Relaxed surfaces of YLaAl2O6 (Pmc21)

Miller indices refer to the conventional cell with roughly a = 7.5 Å, b = 5.3 Å, c = 5.3 Å. A slab's termination, or an adsorbate's site, needn't be the most stable one. Unless it was free, the lattice is the bulk crystal's, which may come from another functional.

A (401) slab (24 Al, 12 La, 72 O and 12 Y atoms), relaxed in r2SCAN with the first 43 atoms held:
120
Lattice="5.2939 0 0 0 22.5744 0 0 0 25.9266" pbc="T T F"
O 0.156 1.809 11.018
O 2.795 13.439 10.985
O 0.156 12.974 11.364
O 2.795 1.933 11.605
Al 1.31 14.468 11.638
Al 1.31 3.144 11.744
La 4.001 8.706 11.656
O 1.598 8.817 11.695
O 0.921 19.992 11.655
Y 3.941 20.289 11.76
O 5.138 4.318 11.904
O 2.499 15.948 11.871
O 5.138 15.483 12.25
O 2.499 4.442 12.491
La 1.292 11.215 12.542
Al 3.984 16.977 12.524
O 4.373 22.501 12.541
Y 1.353 0.224 12.646
Al 3.984 5.653 12.63
O 3.695 11.326 12.581
O 0.156 6.826 12.79
O 2.795 18.457 12.757
O 0.156 17.992 13.136
O 0.921 2.436 13.427
O 2.795 6.951 13.377
La 4.001 13.724 13.428
Al 1.31 19.486 13.41
Y 3.941 2.733 13.532
Al 1.31 8.162 13.516
O 1.598 13.835 13.467
O 2.499 20.966 13.643
O 5.138 9.335 13.677
O 5.138 20.501 14.022
O 4.373 4.945 14.313
O 2.499 9.46 14.263
La 1.292 16.233 14.314
Al 3.984 21.995 14.296
Y 1.353 5.242 14.418
Al 3.984 10.671 14.402
O 3.695 16.344 14.353
O 2.795 0.9 14.529
O 0.156 11.844 14.563
O 0.156 0.435 14.908
O 0.941 3.096 7.578
O 2.193 14.421 7.978
O 1.038 10.476 8.165
O 1.595 21.574 8.218
Al 1.354 4.59 8.304
O 5.035 16.695 8.309
La 3.875 21.25 8.321
O 2.732 5.65 8.437
Al 1.283 15.848 8.449
Y 4.201 10.244 8.507
O 5.266 5.567 8.792
La 1.298 1.279 8.914
O 3.718 1.237 9.045
O 4.356 12.462 8.965
Al 3.956 6.856 9.073
Y 1.344 12.673 9.08
O 2.531 16.971 9.053
O -0.001 19.412 9.083
O 2.854 8.383 9.189
Al 4.075 18.05 9.163
O 0.047 8.124 9.447
Al 1.403 9.458 9.697
O 2.783 19.504 9.742
La 4.039 3.677 9.842
Y 3.858 15.149 9.806
O 0.784 14.983 9.945
Al 1.259 20.684 9.88
O 1.638 3.817 9.995
O 2.596 10.878 10.177
O 5.079 21.826 10.165
O 5.194 10.485 10.526
O 2.493 21.969 10.743
La 1.301 6.321 10.757
Al 3.999 11.993 10.763
O 4.422 17.516 10.815
Al 3.964 0.641 10.859
O 3.727 6.336 10.853
Y 1.382 17.806 10.902
Al 1.32 1.931 15.174
O 0.895 7.459 15.169
Y 3.935 7.644 15.216
O 2.788 11.891 15.163
Al 1.336 13.115 15.236
La 4.014 18.706 15.193
O 1.584 18.784 15.181
O 2.494 3.431 15.395
O 5.269 14.44 15.504
O 5.19 3 15.796
O 2.58 14.357 15.904
O 4.522 9.983 16.047
O 3.666 21.322 16.043
La 1.281 21.313 16.126
Al 4.01 4.476 16.172
O 2.716 5.874 16.331
Y 1.464 10.25 16.292
Al 3.872 15.663 16.31
O 0.026 16.863 16.561
O 0.209 5.527 16.776
Al 1.281 7.09 16.876
O 2.493 16.77 16.905
Al 1.381 18.246 16.937
O 1.591 1.355 17.003
O 2.639 8.362 17.024
O 0.969 12.538 17.038
Y 3.994 12.573 17.037
La 4.007 1.194 17.06
O 0.019 19.46 17.201
Y 1.097 14.968 17.501
Al 4.015 9.304 17.637
O 2.564 19.483 17.595
La 1.419 3.714 17.669
O 0.122 8.248 17.715
Al 3.976 20.497 17.697
O 3.674 3.565 17.824
O 4.258 14.652 17.886
O 3.28 10.809 18.135
O 4.48 21.978 18.407

A (012) slab (20 Al, 10 La, 60 O and 10 Y atoms), relaxed in r2SCAN with the first 37 atoms held:
100
Lattice="7.5172 0 0 0 11.8499 0 0 0 27.5592" pbc="T T F"
O 3.759 3.753 11.633
Y 0 9.37 11.698
O 2.063 1.669 11.871
O 5.455 1.669 11.871
O 2.063 7.873 12.011
O 5.455 7.873 12.011
La 3.759 5.952 12.607
O 3.759 11.551 12.575
Al 1.824 11.814 12.694
Al 5.694 11.814 12.694
O 0 0.36 12.773
Y 0 5.757 12.86
O 1.551 3.901 13.343
O 5.967 3.901 13.343
O 1.551 10.091 13.476
O 5.967 10.091 13.476
O 0 7.931 13.6
La 3.759 2.337 13.768
Al 1.824 8.23 13.871
Al 5.694 8.23 13.871
O 3.759 8.483 14.01
Y 0 2.25 14.075
O 2.063 6.399 14.248
O 5.455 6.399 14.248
O 2.063 0.753 14.389
O 5.455 0.753 14.389
O 3.759 4.431 14.952
La 3.759 10.683 14.984
Al 1.824 4.694 15.071
Al 5.694 4.694 15.071
O 0 5.09 15.15
Y 0 10.487 15.238
O 1.551 8.631 15.72
O 5.967 8.631 15.72
O 1.551 2.971 15.853
O 5.967 2.971 15.853
O 0 0.811 15.977
O 3.759 2.45 7.718
O 0 2.754 7.805
Al 1.795 2.236 8.128
Al 5.722 2.236 8.128
Y 0 8.072 8.411
O 1.53 6.235 8.623
O 5.988 6.235 8.623
O 0 10.318 8.601
O 1.66 0.633 8.797
O 5.857 0.633 8.797
La 3.759 4.932 8.945
Al 1.784 10.645 9.195
Al 5.733 10.645 9.195
O 3.759 10.826 9.273
Y 0 4.725 9.405
O 2.033 3.279 9.541
O 5.484 3.279 9.541
O 1.907 8.823 9.459
O 5.61 8.823 9.459
La 3.759 1.169 10.234
O 3.759 6.825 10.254
Al 1.869 7.086 10.313
Al 5.648 7.086 10.313
O 0 7.394 10.492
Y 0 1.015 10.57
O 1.504 11.039 10.965
O 6.013 11.039 10.965
O 1.572 5.353 11.122
O 5.945 5.353 11.122
O 0 3.188 11.204
La 3.759 9.411 11.331
Al 1.833 3.526 11.528
Al 5.685 3.526 11.528
La 3.759 7.102 16.145
Al 1.831 1.175 16.265
Al 5.687 1.175 16.265
O 3.759 1.355 16.426
Y 0 7.013 16.44
O 1.985 11.133 16.608
O 5.532 11.133 16.608
O 2.092 5.537 16.699
O 5.425 5.537 16.699
O 3.759 9.29 17.26
Al 1.822 9.413 17.481
Al 5.695 9.413 17.481
O 0 9.707 17.471
La 3.759 3.611 17.631
Y 0 3.37 17.902
O 1.534 1.413 18.131
O 5.983 1.413 18.131
O 1.84 7.7 18.237
O 5.677 7.7 18.237
O 0 5.792 18.325
Y 0 11.709 18.372
Al 1.85 5.848 18.468
Al 5.667 5.848 18.468
La 3.759 11.809 18.469
O 1.884 4.114 18.913
O 5.633 4.114 18.913
O 3.759 6.114 18.882
O 2.153 10.268 19.154
O 5.364 10.268 19.154
La 3.759 8.385 19.543

A (112) slab (20 Al, 10 La, 60 O and 10 Y atoms), relaxed in r2SCAN with the first 38 atoms held:
100
Lattice="9.1942 0 0 3.0979 10.1614 0 0 0 27.4948" pbc="T T F"
O 7.468 8.146 11.631
O 0.945 0.219 11.657
O 5.975 2.618 11.723
La 6.915 5.574 11.687
O 2.756 7.905 11.85
Y 5.367 0.328 11.954
Al 3.834 6.382 12.308
Al 2.361 1.375 12.353
O 4.874 4.871 12.741
La 8.475 2.294 12.794
O 7.742 0.008 12.875
O 3.628 2.597 12.979
O 5.251 7.526 13.025
O 9.586 4.784 13.054
Y 10.023 7.211 13.062
O 6.367 10.071 13.181
Al 5.343 3.164 13.453
Al 6.999 8.281 13.475
O 7.648 6.535 13.764
O 8.714 8.96 13.767
O 1.322 1.671 13.898
O 7.091 3.906 13.923
O 2.927 6.305 13.99
La 3.867 9.261 13.954
O 5.804 1.431 14.117
Y 2.319 4.016 14.221
Al 8.507 5.062 14.62
Al 9.98 10.07 14.575
O 11.02 8.558 15.008
O 4.694 3.695 15.141
La 5.427 5.981 15.061
O 9.774 6.284 15.245
Y 3.877 0.737 15.329
O 8.299 1.052 15.292
O 6.537 8.471 15.321
O 9.415 3.597 15.448
Al 0.853 1.807 15.742
Al 2.295 6.851 15.72
O 3.959 5.68 8.074
Al 2.931 4.33 8.26
O 2.352 0.354 8.603
O 3.359 2.741 8.622
O 9.673 7.711 8.598
Y 9.977 9.835 8.791
O 5.745 1.614 9.035
Al 3.996 1.003 9.06
Al 5.411 5.817 9.118
O 1.503 4.602 9.152
O 6.848 6.816 9.327
O 7.754 9.456 9.282
La 0.92 1.832 9.404
O 2.894 9.115 9.471
O 5.787 4.219 9.707
Y 2.161 6.946 9.755
Al 8.396 7.762 9.934
Al 6.784 2.725 10.103
O 7.944 1.249 10.288
La 5.473 8.817 10.33
O 4.577 6.51 10.54
O 8.303 3.776 10.678
O 3.513 1.208 10.833
O 9.802 9.065 10.83
O 9.351 6.367 10.902
Y 3.871 3.539 10.978
Al 9.978 4.622 11.146
Al 11.538 9.619 11.216
O 1.522 2.859 11.399
O 2.523 5.267 11.502
O 1.57 0.085 16.014
O 2.554 2.497 16.011
O 7.433 5.242 16.116
O 4.059 7.576 16.147
O 9.089 10.023 16.225
La 6.876 2.721 16.313
O 2.726 5.128 16.39
Y 8.432 7.818 16.469
Al 3.762 3.671 16.917
Al 5.441 8.695 16.913
O 4.73 2.127 17.267
O 10.951 7.442 17.402
O 6.818 9.851 17.409
La 11.486 9.867 17.462
O 9.609 1.957 17.558
Y 9.939 4.187 17.638
O 6.317 7.153 17.622
O 5.162 4.747 17.79
Al 7.028 5.509 17.845
Al 5.288 0.211 18.215
O 8.76 6.127 18.241
Y 2.476 1.236 18.377
O 4.355 9.101 18.406
O 6.818 1.197 18.471
O 2.716 3.487 18.509
O 7.532 3.901 18.469
La 3.786 6.692 18.565
O 9.101 8.781 18.613
Al 9.922 7.274 18.897
La 5.595 2.872 19.467
O 4.344 1.019 19.61
O 11.19 6.748 19.92
